Relaxed structures: Fm-3m BaTe(100) on R-3m B(01-12)

1 cell of BaTe(100) on 1 of B(01-12), with [01-1] along [2-1-10]; the film is strained by +1.5% and −1.4% in the plane and +0.2% along its normal. The learned potential PET-MAD placed the film on the substrate, for up to three pairs of terminations. DFT then relaxed up to 6 Å on each side of the interface, with the rest of the substrate held and the rest of the film rigid, and the same atoms of each slab alone.

The interface (60 B, 6 Ba and 6 Te atoms), relaxed in r2SCAN+rVV10:
72
Lattice="4.896 0 0 0 5.0373 0 0 0 50.4" pbc="T T F"
B 2.45 2.429 6.936
B 1.639 3.79 7.287
B 3.258 3.792 7.283
B 0.881 2.325 7.832
B 4.014 2.328 7.828
B 2.448 1.377 8.275
B 2.449 4.796 8.388
B 0.984 3.832 8.878
B 3.911 3.833 8.876
B 1.583 2.267 9.504
B 3.313 2.269 9.503
B 2.447 3.778 9.886
B 4.895 4.814 10.266
B 0.874 1.282 10.654
B 4.024 1.284 10.652
B 1.443 4.736 11.3
B 3.453 4.736 11.3
B 0 3.766 11.749
B 0 2.107 11.889
B 1.443 1.138 12.337
B 3.453 1.138 12.337
B 0.871 4.613 12.997
B 4.025 4.613 12.997
B 0 1.101 13.369
B 2.448 2.114 13.778
B 1.577 3.64 14.149
B 3.319 3.64 14.149
B 1.005 2.078 14.809
B 3.891 2.078 14.809
B 2.448 1.108 15.258
B 2.448 4.487 15.398
B 1.005 3.517 15.847
B 3.891 3.517 15.847
B 1.577 1.955 16.507
B 3.319 1.955 16.507
B 2.448 3.481 16.878
B 0 4.494 17.288
B 0.871 0.982 17.659
B 4.025 0.982 17.659
B 1.443 4.457 18.319
B 3.453 4.457 18.319
B 0 3.488 18.768
B 0 1.828 18.908
B 1.443 0.86 19.355
B 3.453 0.86 19.354
B 0.871 4.336 20.019
B 4.025 4.336 20.018
B 0 0.824 20.389
B 2.449 1.847 20.777
B 1.595 3.366 21.172
B 3.302 3.366 21.172
B 1.001 1.807 21.803
B 3.896 1.807 21.803
B 2.449 0.851 22.261
B 2.448 4.262 22.417
B 0.899 3.303 22.844
B 3.997 3.303 22.845
B 1.654 1.825 23.422
B 3.243 1.826 23.422
B 2.448 3.278 23.853
Ba 0 1.561 25.879
Te 2.448 4.055 26.038
Te 4.894 1.362 29.441
Ba 2.446 3.875 29.466
Ba 4.894 1.355 32.953
Te 2.446 3.874 32.953
Te 4.894 1.355 36.472
Ba 2.446 3.874 36.472
Ba 0.004 1.361 39.993
Te 2.449 3.88 39.971
Ba 2.452 3.877 43.392
Te 0.002 1.36 43.471

The strained slab of Fm-3m BaTe(100) alone (6 Ba and 6 Te atoms), relaxed in r2SCAN+rVV10:
12
Lattice="4.896 0 0 0 5.0373 0 0 0 30.72" pbc="T T F"
Te 2.447 3.865 6.6
Ba 0.003 1.344 6.679
Te 4.893 1.345 10.1
Ba 2.446 3.862 10.079
Ba 4.893 1.337 13.602
Te 2.445 3.856 13.602
Te 4.893 1.337 17.121
Ba 2.445 3.856 17.121
Ba 0.003 1.343 20.642
Te 2.449 3.862 20.621
Ba 2.452 3.859 24.041
Te 0.002 1.342 24.12
